Relaxed structures from a DFT study of these cases:
- rutile TiO2 with 1 La for Ti and 1 interstitial H in 16 formula units; lowest arrangement found, stress-free
- anatase TiO2 with 1 La for Ti and 1 interstitial H in 16 formula units; lowest arrangement found, stress-free

They can include metastable forms, forms that only their symmetry keeps from distorting, and reference structures, such as a clean host or a free molecule. Many lattices were held, and may come from another functional. Learned potentials proposed many of the starting structures, and made any amorphous part.

A crystal, started in the rutile structure (1 H, 1 La, 32 O and 15 Ti atoms), loosely relaxed in PBEsol with the lattice free:
49
Lattice="4.5485 4.6117 6.0128 4.5382 4.6242 -6.0146 -4.6904 4.7665 -6.0227" pbc="T T T"
O 0.904 8.586 -10.534
O -1.501 7.955 -9.092
O 1.151 10.648 -8.555
Ti -2.348 7.003 -7.612
Ti 2.114 7.175 -7.503
O 0.769 8.403 -7.487
Ti 2.294 11.489 -7.396
O -3.418 6.052 -6.464
O -1.495 7.944 -6.234
O 1.372 6.118 -6
O 3.116 7.922 -6.016
O 3.056 12.557 -5.941
O 0.91 3.737 -4.517
O -0.797 5.484 -4.509
O 3.851 5.609 -4.498
Ti 2.08 7.117 -4.541
O 0.735 8.391 -4.512
O 5.301 8.648 -4.512
O 3.485 10.278 -4.55
Ti 0.073 4.588 -3.055
Ti 4.302 9.47 -3.147
O -1.389 3.258 -3.002
O 1.399 6.086 -3.035
O 3.119 7.939 -3.005
O 5.814 10.828 -3.036
Ti 4.413 4.65 -2.94
O -1.447 7.9 -2.77
H 6.397 9.1 -1.565
O 0.904 3.795 -1.495
O 3.573 5.473 -1.47
O -0.907 5.569 -1.515
Ti 2.121 7.116 -1.525
O 0.798 8.388 -1.518
O 5.6 8.505 -1.502
O 3.599 10.219 -1.494
Ti 0.024 4.686 -0.076
Ti 4.387 4.615 0.016
O 1.314 6.181 0.014
O 3.185 7.878 -0.042
Ti 8.978 9.239 -0.039
Ti 4.448 9.289 0.009
O 5.886 5.99 0.08
La 1.995 2.106 1.535
O 3.567 5.397 1.524
Ti 6.713 6.873 1.508
Ti 2.076 7.12 1.532
O 5.889 5.989 2.945
Ti 4.412 4.573 3.01
O 3.523 5.411 4.495

A crystal, started in the rutile structure (1 H, 1 La, 32 O and 15 Ti atoms), loosely relaxed in PBEsol with the lattice free:
49
Lattice="4.5677 4.5927 6.0164 4.5451 4.6062 -6.0093 -4.7269 4.7657 -6.0266" pbc="T T T"
O 0.577 8.671 -10.501
Ti -2.374 6.923 -7.499
O 0.742 8.546 -7.503
Ti 2.181 11.584 -7.461
Ti 2.095 7.113 -7.387
O -1.516 7.936 -5.981
Ti 4.47 9.251 -6.007
Ti 4.409 4.787 -5.926
O 1.231 6.112 -5.914
O 3.078 7.93 -5.916
Ti 0.02 9.267 -5.843
O 0.704 3.76 -4.476
O -1.114 5.578 -4.485
O 3.54 5.594 -4.463
Ti 2.136 6.925 -4.465
Ti -2.276 7.003 -4.507
O 5.465 8.668 -4.488
O 3.618 10.354 -4.488
O 0.81 8.423 -4.449
Ti 2.263 11.625 -4.446
O 3.086 7.917 -3.051
Ti -0.086 4.594 -2.951
Ti 4.601 4.694 -2.978
O 1.216 6.131 -3.05
O 5.839 6.119 -2.961
O -1.551 7.961 -2.982
O 3.139 3.225 -2.945
Ti 4.518 9.204 -2.914
O -1.465 3.328 -2.734
O 5.687 10.678 -2.546
Ti 2.013 7.238 -1.589
O 0.831 3.83 -1.487
O 3.436 5.471 -1.472
O -1.128 5.626 -1.517
O 5.351 8.378 -1.45
O 0.715 8.575 -1.465
O 3.45 10.206 -1.461
H 2.659 4.859 -1.426
O 1.085 6.124 -0.419
O 3.079 7.942 -0.234
O 7.68 7.853 0.035
Ti 4.489 9.176 0.047
O 1.315 1.519 0.069
O 5.953 6.014 0.056
O 3.812 5.385 1.547
La 2.021 6.784 1.508
O 5.959 6.027 3.028
Ti 4.497 4.674 3.128
O 3.61 5.566 4.538

A crystal, started in the rutile structure (1 H, 1 La, 32 O and 15 Ti atoms), loosely relaxed in PBEsol with the lattice free:
49
Lattice="4.7006 4.6283 6.014 4.6828 4.6179 -5.9923 -4.6711 4.5886 -6.006" pbc="T T T"
O 0.928 8.334 -10.476
O -1.409 7.728 -9.004
Ti 2.48 7.02 -7.538
O 0.885 8.271 -7.518
Ti 2.332 11.318 -7.498
O -0.769 5.66 -7.321
H -0.135 6.421 -7.274
O -3.156 5.852 -6.075
O 1.415 5.969 -5.982
O -1.376 7.764 -5.997
O 3.187 7.813 -5.971
O 1.519 10.467 -5.963
O 3.337 12.359 -5.928
O 3.814 10.082 -4.654
Ti -2.283 6.765 -4.648
Ti 2.23 6.865 -4.59
O 3.76 5.485 -4.499
O 0.818 8.228 -4.454
Ti 2.459 11.329 -4.529
O 0.909 3.601 -4.41
O -0.891 5.469 -4.43
O -1.4 3.229 -3.004
Ti 4.542 4.542 -2.995
Ti 0.085 4.603 -3.008
O 1.419 5.906 -2.984
O 6.032 6.146 -2.987
O 3.023 7.724 -2.992
La 4.998 8.835 -2.983
O 1.525 10.501 -2.993
O 6.258 10.772 -2.996
Ti 2.169 2.218 -1.575
O 0.906 3.619 -1.564
O -0.89 5.481 -1.552
O 3.769 5.486 -1.486
Ti 2.247 6.972 -1.53
O 0.813 8.231 -1.521
O 5.771 8.131 -1.01
Ti 0.08 4.65 -0.069
O 3.229 7.87 -0.059
Ti 4.595 4.577 -0.028
O 1.441 6.008 0.038
Ti 9.253 9.161 0.01
Ti 4.739 9.056 0.18
O 1.005 3.507 1.019
O 3.807 5.534 1.494
Ti 2.3 6.979 1.519
Ti 4.536 4.522 2.946
O 3.078 3.292 2.994
O 3.801 5.53 4.53

A crystal, started in the rutile structure (1 H, 1 La, 32 O and 15 Ti atoms), relaxed in PBEsol with the lattice free:
49
Lattice="4.5564 4.6276 6.0132 4.5473 4.6333 -6.0108 -4.656 4.7335 -6.0178" pbc="T T T"
O 0.795 8.449 -10.576
O -1.455 7.817 -9.02
Ti -0.005 9.197 -8.946
Ti 2.33 7.039 -7.513
O 0.874 8.396 -7.541
O 1.285 6.123 -6.113
O -1.468 7.833 -6.074
O 3.164 7.919 -6.111
Ti -0.132 4.848 -6.017
Ti -0.169 9.277 -5.973
Ti 4.484 4.65 -5.899
O 3.495 5.44 -4.561
Ti 2.163 7.094 -4.638
O 5.499 8.426 -4.574
O 3.595 10.239 -4.559
O 1.091 3.903 -4.523
H 1.903 4.488 -4.498
O -0.99 5.644 -4.512
O 0.786 8.448 -4.535
Ti 2.188 11.446 -4.532
O 3.278 7.979 -3.486
O 1.262 6.13 -3.246
O -1.377 3.293 -2.97
Ti -0.096 4.877 -2.976
O 5.897 6.014 -3.05
Ti 4.598 9.324 -3.014
O 5.86 10.731 -2.983
Ti 2.174 2.435 -1.551
O 0.93 3.859 -1.533
O 3.721 5.291 -1.524
O -0.914 5.651 -1.511
Ti 6.783 7.013 -1.475
La 2.487 7.227 -1.526
O 5.298 8.307 -1.546
O 0.623 8.564 -1.527
O 3.482 10.009 -1.541
O 1.307 1.443 -0.016
Ti 0.065 4.764 0.005
O 5.909 6.019 -0.019
O 7.669 7.803 -0.044
O 1.306 6.106 0.199
O 3.351 7.968 0.44
Ti 2.153 2.277 1.497
O 3.588 5.481 1.453
Ti 2.304 6.961 1.599
O 3.095 3.202 3.008
O 5.87 6.065 2.975
Ti 4.444 4.618 3.092
O 3.561 5.566 4.475

A crystal, started in the rutile structure (1 H, 1 La, 32 O and 15 Ti atoms), relaxed in r2SCAN+rVV10 with the lattice free:
49
Lattice="4.5546 4.6261 6.0321 4.5483 4.6298 -6.0303 -4.6448 4.7208 -6.0352" pbc="T T T"
O 0.81 8.431 -10.606
O -1.442 7.803 -9.049
Ti -0.002 9.197 -8.989
O 0.885 8.384 -7.568
Ti 2.327 7.043 -7.54
O 1.293 6.112 -6.124
O -1.454 7.815 -6.086
O 3.17 7.907 -6.125
Ti -0.122 4.845 -6.046
Ti -0.153 9.26 -5.994
Ti 4.478 4.649 -5.933
O 3.521 5.44 -4.558
Ti 2.178 7.083 -4.648
O 5.507 8.422 -4.582
O 3.603 10.228 -4.571
Ti 2.197 11.427 -4.555
O 1.083 3.886 -4.531
H 1.881 4.459 -4.497
O -0.985 5.638 -4.523
O 0.797 8.432 -4.543
O 3.283 7.974 -3.494
O 1.267 6.11 -3.258
O 5.897 6.014 -3.053
O -1.367 3.281 -2.977
Ti -0.089 4.866 -2.986
Ti 4.611 9.316 -3.042
O 5.869 10.721 -2.99
Ti 2.194 2.418 -1.566
O 0.937 3.852 -1.535
O 3.718 5.276 -1.526
O -0.909 5.644 -1.516
Ti 6.785 7.009 -1.49
La 2.493 7.22 -1.529
O 5.293 8.305 -1.547
O 0.623 8.555 -1.531
O 3.483 10.015 -1.542
O 1.306 1.44 -0.01
Ti 0.076 4.748 -0.005
O 5.906 6.013 -0.019
O 7.662 7.802 -0.039
O 1.306 6.092 0.202
O 3.355 7.965 0.444
Ti 2.164 2.269 1.491
O 3.589 5.475 1.459
Ti 2.298 6.968 1.598
O 3.091 3.206 3.023
O 5.868 6.062 2.985
Ti 4.438 4.626 3.096
O 3.559 5.563 4.5

A crystal, started in the rutile structure (1 H, 1 La, 32 O and 15 Ti atoms), relaxed in LDA with the lattice free:
49
Lattice="4.5068 4.6009 5.9645 4.5046 4.6023 -5.964 -4.5818 4.6786 -5.9657" pbc="T T T"
O 0.822 8.373 -10.491
O -1.405 7.726 -8.949
Ti -0.013 9.139 -8.907
Ti 2.312 7.01 -7.458
O 0.887 8.338 -7.478
O 1.286 6.082 -6.057
Ti -0.094 4.796 -5.976
O -1.418 7.739 -6.016
O 3.163 7.857 -6.05
O 3.006 12.424 -6.004
Ti 4.432 4.618 -5.904
Ti -0.135 9.19 -5.939
Ti 2.165 7.025 -4.597
O 1.116 3.889 -4.476
H 1.946 4.468 -4.453
O 3.443 5.369 -4.495
O -0.967 5.589 -4.468
O 0.801 8.375 -4.48
O 5.472 8.38 -4.534
O 3.574 10.155 -4.517
Ti 2.186 11.363 -4.498
O 3.282 7.91 -3.464
O 1.261 6.092 -3.201
O 5.815 5.982 -3.02
Ti 4.572 9.255 -3.011
O -1.333 3.262 -2.939
Ti -0.057 4.821 -2.948
O 5.814 10.665 -2.948
Ti 2.177 2.374 -1.54
O 0.939 3.823 -1.52
O 3.645 5.234 -1.513
O -0.905 5.597 -1.494
Ti 6.718 6.941 -1.474
La 2.496 7.196 -1.505
O 5.244 8.257 -1.52
O 0.626 8.483 -1.508
O 3.44 9.939 -1.527
O 1.275 1.43 -0.012
Ti 0.086 4.713 -0.008
O 5.825 5.982 -0.021
O 1.301 6.07 0.192
O 3.353 7.909 0.458
O 3.541 5.433 1.444
Ti 2.158 2.252 1.481
Ti 2.259 6.934 1.587
O 3.058 3.178 2.986
Ti 4.384 4.601 3.033
O 5.791 6.028 2.951
O 3.517 5.521 4.453
